Relaxed structures: amorphous C64B31H5 at 2.621 g/cm³

A learned potential made each cell by melting and quenching, and DFT then relaxed it at 0 K.

A cell of the glass, at a fixed density (B33C68H5), relaxed in r2SCAN+rVV10:
106
Lattice="9.0721 0 0 0 9.0721 0 0 0 9.0721" pbc="T T T"
C 0.666 5.011 0.05
C 8.405 4.552 0.19
B 4.679 7.121 0.324
C 3.308 4.746 0.412
C 2.053 7.218 0.426
B 0.572 6.658 0.507
B 1.684 8.763 0.471
B 4.86 0.488 0.671
C 2.939 0.653 0.749
B 2.484 2.215 0.719
C 5.098 3.085 0.701
C 3.675 3.382 0.701
B 7.07 1.874 0.945
B 6.851 8.265 0.911
B 1.875 4.971 0.992
C 4.155 5.859 1.028
C 5.384 8.127 1.209
C 5.523 1.749 1.287
C 7.519 4.831 1.302
B 5.99 4.187 1.658
B 2.988 6.823 1.668
C 8.143 1.131 1.844
H 0.692 3.314 1.8
C 1.331 2.458 1.993
C 5.16 5.47 1.964
C 0.087 6.671 2.02
C 0.5 1.264 2.082
C 7.897 5.841 2.177
C 7.73 8.801 2.154
B 2.7 8.982 2.198
C 1.082 9.063 2.33
C 2.01 5.191 2.481
C 9.003 8.071 2.595
C 5.102 7.832 2.682
C 5.637 6.447 2.799
B 5.179 1.937 2.889
B 2.58 2.82 2.933
C 3.562 7.853 2.854
C 1.096 6.065 2.953
C 5.968 3.389 3.062
C 2.893 4.337 3.287
C 7.026 6.305 3.342
B 6.199 8.797 3.274
C 3.658 1.857 3.461
C 7.212 3.042 3.659
B 4.351 5.129 3.777
B 7.591 7.76 3.805
C 6.054 1.025 3.962
C 7.309 1.773 4.204
C 7.926 4.11 4.23
C 5.634 4.314 4.242
B 3.226 7.448 4.326
C 0.983 6.392 4.357
B 0.192 7.806 4.37
C 6.936 5.196 4.481
C 3.764 1.283 4.702
C 0.067 3.902 4.812
B 2.814 4.701 4.833
C 1.651 7.662 4.841
C 3.754 6.043 4.949
C 8.383 1.582 5.043
C 5.041 0.694 5.052
C 0.369 2.53 5.072
H 5.5 3.719 5.153
B 0.729 5.238 5.313
C 8.008 8.148 5.269
B 2.546 8.542 5.548
B 4.439 8.384 5.642
B 1.677 2.232 5.824
C 2.842 0.961 5.861
C 2.563 3.578 5.889
B 7.112 5.681 6.003
B 8.222 0.457 6.069
B 4.512 6.178 6.275
C 7.546 7.149 6.299
B 5.571 1.23 6.434
B 3.971 3.579 6.527
C 0.554 5.759 6.753
C 4.994 7.591 6.893
C 6.714 0.388 7
C 4.486 4.909 7.11
C 8.751 6.754 7.12
C 4.797 2.365 7.152
C 6.939 4.704 7.25
C 6.554 7.936 7.224
B 3.697 1.164 7.304
C 1.129 1.779 7.309
B 1.998 3.784 7.325
H 2.109 7.336 7.312
C 0.075 0.832 7.414
H 8.756 3.526 7.451
C 5.71 4.412 7.708
C 1.244 4.995 7.749
B 7.632 1.28 7.788
H 3.01 2.31 7.88
B 3.071 5.381 7.995
C 7.906 3.813 8.067
C 2.762 6.986 8.123
C 4.06 7.775 8.147
C 1.954 2.464 8.261
C 5.627 3.051 8.318
C 3.904 0.212 8.531
C 7.115 2.569 8.524
C 8.641 7.325 8.451
B 0.362 8.86 8.468
C 7.316 7.842 8.599

A cell of the glass, at a fixed density (B33C68H5), relaxed in r2SCAN+rVV10:
106
Lattice="9.0721 0 0 0 9.0721 0 0 0 9.0721" pbc="T T T"
C 4.4 0.128 0.041
C 5.364 5.605 0.024
B 5.519 4.005 0.095
B 8.108 3.628 0.399
C 5.79 8.768 0.397
C 3.642 1.352 0.539
B 4.212 2.929 0.463
B 7.093 7.226 0.541
B 6.329 1.127 0.639
C 2.213 5.381 0.615
C 8.44 7.832 0.728
B 2.291 3.697 0.762
C 0.727 5.37 0.88
H 0.139 1.951 1.252
C 5.089 6.399 1.284
C 5.912 7.662 1.431
C 1.992 8.682 1.373
C 2.681 0.975 1.559
C 8.653 2.819 1.632
C 3.192 6.092 1.58
B 3.149 7.594 1.895
C 6.48 1.667 2.098
C 8.793 7.963 2.078
C 2.307 3.309 2.303
H 6.712 4.093 2.348
C 0.266 5.388 2.263
C 0.961 8.416 2.421
C 7.647 2.245 2.55
B 0.546 3.705 2.566
C 2.388 1.819 2.664
C 3.665 5.314 2.682
C 7.92 5.829 2.66
C 6.739 5.072 2.806
B 5.169 5.809 2.759
C 6.383 7.841 2.857
C 7.842 7.277 3.068
C 3.911 8.093 3.132
B 5.548 1.166 3.294
C 2.647 4.527 3.341
B 3.846 0.668 3.409
C 6.479 0.024 3.541
B 1.255 5.473 3.493
C 5.088 7.233 3.626
C 1.319 8.644 3.789
B 1.833 1.06 3.956
B 8.243 2.373 3.988
C 0.325 3.451 4.204
B 2.849 8.401 4.18
B 6.322 4.915 4.382
C 8.166 7.707 4.531
C 7.388 9.046 4.637
B 4.649 1.596 4.655
B 4.392 3.233 4.692
C 3.012 3.934 4.692
C 1.173 6.375 4.828
C 0.559 7.82 4.81
B 1.755 2.994 4.905
C 5.876 3.628 4.998
H 2.239 6.501 5.029
C 7.798 1.42 5.097
B 6.272 2.142 5.081
C 5.222 7.017 5.089
B 3.275 0.846 5.329
C 1.901 1.617 5.463
C 6.248 6.012 5.466
B 0.047 4.169 5.584
B 7.598 6.682 5.616
C 3.195 8.329 5.703
B 6.474 9.029 5.976
B 0.669 1 6.144
C 5.413 1.103 6.05
C 0.634 5.597 6.076
C 4.425 7.577 6.053
B 3.042 4.582 6.156
C 0.715 8.457 6.249
B 5.957 4.616 6.312
C 8.429 1.781 6.528
C 8.537 3.345 6.733
C 2.106 8.258 6.662
C 8.542 6.364 6.817
C 4.456 4.638 7.03
C 1.797 5.048 6.993
C 7.352 8.656 7.239
B 5.277 1.861 7.34
C 7.279 4.156 7.297
C 8.772 7.87 7.268
C 4.693 7.347 7.51
C 7.698 1.057 7.695
B 4.276 3.264 7.764
B 0.754 3.893 7.804
C 7.852 5.481 7.881
C 4.281 5.86 7.998
C 2.454 8.319 7.991
B 6.225 7.815 8.061
B 2.678 5.648 8.214
C 6.532 1.864 8.32
C 3.839 8.331 8.253
H 8.448 0.978 8.497
B 3.005 2.361 8.536
C 1.571 2.795 8.603
C 6.841 3.36 8.574
C 6.717 6.228 8.587
C 0.218 8.059 8.726
H 0.974 1.942 8.91
C 8.921 4.814 8.902
C 1.524 8.411 9.029

A cell of the glass, at a fixed density (B33C68H5), relaxed in r2SCAN+rVV10:
106
Lattice="9.0721 0 0 0 9.0721 0 0 0 9.0721" pbc="T T T"
C 8.025 7.555 0.217
C 1.568 0.697 0.329
C 0.411 6.858 0.392
C 4.549 7.339 0.439
C 7.421 0.937 0.553
C 7.704 3.353 0.605
C 3.807 6.167 0.643
B 0.484 5.296 0.669
C 1.866 4.453 0.811
B 4.631 2.32 1.013
C 1.597 3.008 1.021
C 8.092 8.849 1.012
C 8.01 2.136 1.137
C 8.256 4.621 1.113
C 7.055 7.599 1.323
H 5.298 5.38 1.606
B 5.42 7.993 1.583
C 5.032 0.496 1.662
B 2.054 0.748 1.79
C 7.325 5.294 1.81
C 0.915 7.344 1.772
B 0.419 8.845 1.753
B 3.686 1.152 1.869
B 2.92 5.314 1.872
B 5.577 3.284 2
C 6.015 4.756 2.174
C 8.886 2.122 2.4
B 1.483 2.479 2.437
C 7.477 6.642 2.395
B 2.29 7.005 2.413
B 4.054 2.758 2.664
B 0.828 0.92 2.902
B 8.92 7.007 2.854
C 5.375 0.967 2.982
C 3.428 4.287 3.099
C 5.763 2.315 3.153
C 5.376 7.58 3.272
C 2.546 3.104 3.498
C 5.918 5.171 3.643
C 6.541 6.636 3.608
B 8.294 2.527 3.688
B 2.72 5.984 3.75
C 2.847 7.64 3.694
C 5.602 8.976 3.902
C 6.775 2.672 4.117
B 4.376 5.157 4.148
C 4.171 7.044 4.147
C 8.855 6.96 4.34
C 1.139 0.476 4.392
C 6.664 4.128 4.531
B 0.109 5.414 4.56
H 0.137 0.157 4.675
C 6.706 0.262 4.818
C 2.01 8.3 4.766
C 2.448 2.688 4.882
C 1.608 5.642 4.893
C 7.413 6.999 4.859
C 0.025 2.527 5.015
C 1.318 1.756 5.233
C 7.863 4.704 5.227
C 6.789 1.695 5.321
C 0.961 7.078 5.298
H 5.995 4.01 5.392
C 7.346 8.33 5.478
B 5.265 8.753 5.5
C 4.748 7.291 5.633
C 8.122 1.769 5.877
H 5.071 2.716 5.94
B 4.2 4.792 5.867
C 7.232 5.908 5.906
B 3.097 3.443 6.043
B 8.748 3.673 5.952
B 2.427 5.004 6.022
B 5.602 6.003 6.143
B 2.661 8.408 6.185
C 5.739 1.972 6.365
C 4.932 0.729 6.615
C 8.712 0.838 6.663
C 1.091 1.343 6.713
C 8.178 8.551 6.682
B 0.333 7.159 6.838
C 3.767 7.509 6.854
C 2.12 0.36 7.135
B 3.502 1.149 7.12
B 3.224 6.114 7.07
C 8.048 6.118 7.171
B 1.971 3.865 7.333
C 0.318 3.718 7.38
B 4.86 5.08 7.471
H 5.621 6.101 7.531
B 3.411 2.727 7.628
C 1.019 2.496 7.706
B 6.144 2.376 7.837
B 8.159 4.645 7.789
B 7.826 7.503 7.772
C 5.367 0.084 7.963
C 4.593 7.989 8.191
C 5.518 3.949 8.33
C 1.067 7.527 8.269
C 6.967 3.7 8.43
C 1.642 8.781 8.377
C 3.48 5.525 8.477
C 2.488 4.558 8.578
C 6.305 1.009 8.69
C 4.558 2.95 8.68
C 1.374 2.079 9.053

A cell of the glass, at a fixed density (B33C68H5), relaxed in r2SCAN+rVV10:
106
Lattice="9.0721 0 0 0 9.0721 0 0 0 9.0721" pbc="T T T"
C 5.793 2.228 0.19
C 8.019 6.02 0.178
C 3.258 7.034 0.23
C 0.135 0.784 0.351
B 4.556 1.432 0.588
C 1.519 1.498 0.644
B 4.263 5.846 0.637
C 8.063 7.535 0.559
C 0.099 8.387 0.629
B 5.86 3.733 0.707
C 3.539 8.438 0.837
B 1.908 6.618 0.86
C 3.354 4.095 1
C 6.706 7.736 0.989
B 1.063 2.924 1.068
C 8.621 3.028 1.111
B 6.699 1.298 1.216
C 1.183 5.338 1.193
C 8.23 1.578 1.267
C 7.257 5.449 1.301
C 6.152 8.927 1.284
C 1.981 4.077 1.472
C 1.176 7.803 1.516
B 6.123 6.403 1.593
B 7.524 3.974 1.677
C 4.762 8.912 1.696
B 4.624 4.417 1.935
C 2.402 8.579 1.915
C 2.033 1.012 2.048
C 4.737 5.967 2.191
B 4.544 1.357 2.328
B 6.002 3.438 2.545
C 0.524 5.685 2.544
C 3.175 1.798 2.61
B 8.056 5.325 2.737
C 0.426 7.178 2.662
B 8.608 1.282 2.775
C 5.887 1.922 2.879
C 2.051 3.986 2.952
C 0.976 1.023 3.076
B 4.299 8.875 3.168
B 7.558 3.837 3.346
C 3.015 8.036 3.294
B 4.064 6.747 3.409
C 2.899 2.932 3.529
C 8.512 7.605 3.519
C 1.341 4.932 3.559
H 6.234 4.087 3.675
B 7.799 8.921 3.712
B 7.208 1.494 3.783
C 8.241 2.61 3.907
H 3.86 3.368 3.853
C 7.778 6.455 4.113
H 4.906 8.996 4.199
C 1.48 0.749 4.395
B 5.548 1.226 4.38
C 2.381 8.585 4.602
C 6.772 0.259 4.721
C 4.932 6.51 4.72
B 6.421 6.8 4.755
B 2.271 2.287 4.86
C 1.063 5.03 5.009
B 8.528 5.412 4.978
B 0.064 2.534 5.129
H 3.238 8.919 5.218
C 0.602 1.152 5.443
C 1.684 7.664 5.526
H 4.145 4.54 5.72
B 5.163 5.167 5.714
C 4.917 1.729 5.776
C 1.175 3.706 5.822
B 1.83 6.156 5.773
C 7.8 4.386 5.879
B 3.397 1.973 6.082
C 6.386 4.229 6.151
C 6.628 8.962 6.195
C 8.798 3.484 6.347
B 5.119 6.888 6.287
C 6.637 7.483 6.257
C 0.773 8.125 6.436
B 5.799 2.853 6.547
C 0.347 0.418 6.586
B 7.845 0.663 6.663
C 5.465 0.731 6.94
C 2.088 3.469 7.047
C 7.719 6.897 7.043
C 0.031 7.099 7.089
C 2.393 5.888 7.233
C 4.153 7.745 7.176
C 7.484 1.86 7.44
C 2.618 2.126 7.411
B 5.879 5.302 7.508
C 8.582 2.827 7.63
C 4.432 9 7.619
C 2.711 4.51 7.657
C 6.071 1.939 7.799
B 0.873 6.053 7.782
B 8.923 1.222 7.928
C 3.22 6.951 7.861
C 7.196 6.019 7.962
C 2.529 1.402 8.572
C 3.659 0.457 8.806
B 8.811 3.72 8.811
C 3.678 4.325 8.755
C 5.081 4.792 8.758
C 0.242 5.259 8.968

A cell of the glass, at a fixed density (B32C67H6), relaxed in r2SCAN+rVV10:
105
Lattice="9.0157 0 0 0 9.0157 0 0 0 9.0157" pbc="T T T"
C 1.51 8.096 0.03
C 7.42 2.049 0.077
C 2.76 0.012 0.168
C 4.203 8.628 0.159
C 6.605 0.844 0.417
C 0.903 2.711 0.527
C 2.291 2.095 0.635
C 7.892 7.595 0.603
C 8.727 1.86 0.68
B 1.936 6.648 0.698
B 0.2 8.534 0.678
H 2.989 2.925 0.793
B 5.773 6.754 0.948
H 4.852 2.536 1.107
C 4.604 7.732 1.278
C 8.293 4.652 1.384
C 2.571 0.853 1.479
C 8.895 0.727 1.642
C 3.389 6.863 1.598
B 0.032 3.348 1.714
B 6.333 0.693 2.02
C 3.583 5.461 1.99
B 5.05 1.897 2.092
B 6.911 4.605 2.147
C 1.33 5.946 2.096
B 7.814 7.016 2.128
B 1.26 0.476 2.208
B 4.959 4.897 2.22
C 6.191 5.964 2.239
C 8.865 5.766 2.31
C 2.343 4.912 2.403
C 5.032 8.717 2.449
B 2.132 7.259 2.502
B 3.754 0.788 2.583
C 7.797 0.479 2.697
C 6.168 3.639 3.09
C 0.004 2.869 3.229
B 2.471 3.573 3.159
B 6.157 2.106 3.313
C 1.428 8.369 3.292
C 7.886 8.118 3.359
C 1.496 2.405 3.456
B 5.247 5.858 3.616
B 2.124 0.812 3.748
B 4.4 2.059 3.65
C 8.865 5.389 3.719
B 8.064 1.645 3.797
C 5.107 4.352 3.813
C 5.285 8.201 3.859
H 3.394 7.065 4.039
C 3.887 3.508 4.141
C 8.803 4.083 4.133
C 6.739 7.733 4.198
C 0.219 7.927 4.164
C 4.447 6.992 4.316
B 3.857 0.675 4.463
B 5.493 1.303 4.732
C 0.253 6.471 4.695
H 1.27 6.168 4.976
B 1.869 2.44 5.083
B 0.395 0.023 5.307
C 2.537 0.916 5.268
C 8.434 1.252 5.338
C 3.039 3.525 5.296
C 7.004 6.868 5.313
C 8.822 3.834 5.521
C 4.583 6.906 5.801
H 2.065 7.184 5.775
C 0.292 2.493 5.86
C 8.336 6.348 5.893
C 6.022 1.033 6.154
C 5.963 7.099 6.174
C 1.676 0.154 6.255
C 7.338 0.701 6.377
C 8.494 4.866 6.456
B 3.542 4.24 6.619
C 4.364 5.643 6.738
C 2.192 7.814 6.653
B 3.731 7.657 6.837
C 4.973 0.74 7.152
C 0.839 2.283 7.173
C 4.491 3.159 7.347
B 8.61 7.236 7.293
C 1.553 1.162 7.365
C 7.566 8.581 7.434
C 6.112 7.612 7.532
B 3.974 1.741 7.615
B 5.583 5.232 7.68
C 1.233 7.314 7.703
C 5.723 3.668 7.768
B 7.905 4.237 7.809
B 2.136 4.322 7.787
C 4.809 8.346 7.75
B 3.278 5.522 7.915
B 0.483 4.849 7.963
C 1.015 3.352 8.166
C 7.002 3.098 8.254
C 1.724 5.922 8.256
C 2.62 1.278 8.352
C 6.303 6.433 8.464
C 7.867 6.497 8.597
B 5.204 0.702 8.752
H 3.782 5 8.878
C 7.406 8.752 8.888
C 8.295 5.154 8.997
